Relaxed surfaces of Pt3InSn5 (Imm2)

Miller indices refer to the conventional cell with roughly a = 4.6 Å, b = 13.7 Å, c = 6.4 Å. A slab's termination, or an adsorbate's site, needn't be the most stable one. Unless it was free, the lattice is the bulk crystal's, which may come from another functional.

A (031) slab (3 In, 9 Pt and 15 Sn atoms), relaxed in r2SCAN with the first 9 atoms held:
27
Lattice="4.553 0 0 2.2765 11.8677 0 0 0 23.7186" pbc="T T F"
In 2.277 3.963 10.92
Sn 4.553 7.918 10.899
Sn 2.277 11.854 10.926
Pt 2.277 9.229 11.817
Pt 2.277 1.29 11.856
Pt 4.553 5.312 11.874
Sn 4.553 2.664 12.731
Sn 2.277 6.615 12.794
Sn 4.553 10.513 12.82
Sn 4.559 2.633 7.163
Sn 2.282 6.57 7.177
In 4.561 10.551 7.254
Pt 0.012 0.041 8.218
Pt 2.287 3.957 8.162
Pt 4.562 7.84 8.191
Sn 2.287 1.359 9.034
Sn 2.285 9.217 8.964
Sn 4.562 5.227 9.055
Sn 2.265 1.33 14.666
Sn 4.543 5.274 14.694
In 2.268 9.234 14.691
Pt 4.54 2.635 15.469
Pt 2.266 6.577 15.519
Pt 4.542 10.591 15.529
Sn 4.547 7.939 16.44
Sn 4.545 0.012 16.488
Sn 2.27 3.945 16.518

A (101) slab (3 In, 9 Pt and 15 Sn atoms), relaxed in r2SCAN with the first 9 atoms held:
27
Lattice="7.9044 0 0 -3.9522 6.8488 0 0 0 23.6539" pbc="T T F"
Sn 5.31 0 10.91
Sn 1.331 2.229 10.892
Sn -2.621 4.62 10.892
Pt -1.31 2.307 11.815
Pt 2.642 4.542 11.815
Pt 2.695 0 11.852
In 0.033 0 12.762
Sn 3.974 2.3 12.754
Sn 0.022 4.549 12.754
Sn 0.051 0 7.213
Sn 3.955 2.252 7.195
Sn 0.002 4.597 7.195
Pt 5.331 0 8.182
Pt 1.315 2.299 8.166
Pt 5.267 4.55 8.166
In 2.675 0 8.994
Sn -1.308 2.3 8.991
Sn 2.645 4.549 8.991
Sn 2.658 0 14.671
Sn -1.287 2.245 14.656
Sn 2.665 4.604 14.656
Pt 0.066 0 15.52
Pt 3.961 2.32 15.465
Pt 0.009 4.529 15.465
In 5.285 0 16.441
Sn 1.35 2.297 16.502
Sn -2.602 4.552 16.502

A (051) slab (5 In, 15 Pt and 25 Sn atoms), relaxed in r2SCAN with the first 16 atoms held:
45
Lattice="4.553 0 0 2.2765 17.5454 0 0 0 27.336" pbc="T T F"
Sn 4.553 0.584 11.405
Sn 2.277 7.457 11.821
Pt 2.277 2.054 12.036
Sn 4.553 14.277 12.214
Sn 4.553 3.583 12.599
Pt 2.277 15.753 12.833
In 2.277 10.417 13.076
Sn 4.553 17.221 13.54
Pt 4.553 11.937 13.721
Sn 4.553 6.532 13.927
Sn 2.277 13.406 14.343
Pt 2.277 8.003 14.558
Sn 2.277 2.68 14.737
Sn 4.553 9.532 15.122
Pt 4.553 4.156 15.355
In 2.277 16.366 15.598
Sn 4.553 2.395 7.225
Pt 2.277 3.833 8.026
In 4.553 16.039 8.089
Sn 4.553 5.37 8.433
Pt 4.553 0.032 8.762
Sn 2.277 12.146 8.857
Sn 2.277 1.49 9.283
Sn 4.553 8.3 9.547
Pt 4.553 13.597 9.587
Sn 2.277 15.11 10.045
Pt 2.277 9.769 10.354
In 2.277 4.525 10.602
Sn 4.553 11.234 10.989
Pt 4.553 5.996 11.253
Sn 2.277 5.631 16.026
Pt 2.277 0.345 16.191
Sn 4.553 12.527 16.477
Sn 4.553 1.763 16.849
Pt 2.277 13.999 17.035
Sn 2.277 8.669 17.295
Pt 4.553 10.12 17.802
Sn 4.553 15.513 17.77
In 4.553 4.839 18.107
Sn 2.277 11.618 18.553
Pt 2.277 6.307 18.665
Sn 2.277 0.841 19.076
Pt 4.553 2.441 19.388
Sn 4.553 7.781 19.359
Sn 2.277 3.872 20.066

A (010) slab (2 In, 6 Pt and 10 Sn atoms), relaxed in r2SCAN:
18
Lattice="4.553 0 0 0 6.4614 0 0 0 25.8024" pbc="T T F"
Sn 0 1.582 7.053
Sn 0 4.871 7.128
Pt 2.277 3.222 7.351
Sn 2.277 1.609 9.438
In 2.277 4.897 9.445
Pt 0 0.049 9.534
Pt 2.277 3.193 11.75
Sn 0 4.821 11.706
Sn 0 1.6 11.79
Sn 2.277 4.831 14.012
Sn 2.277 1.591 14.096
Pt 0 6.424 14.053
Pt 2.277 3.279 16.268
In 0 1.667 16.358
Sn 0 4.84 16.364
Pt 0 6.453 18.451
Sn 2.277 1.641 18.674
Sn 2.277 4.813 18.75
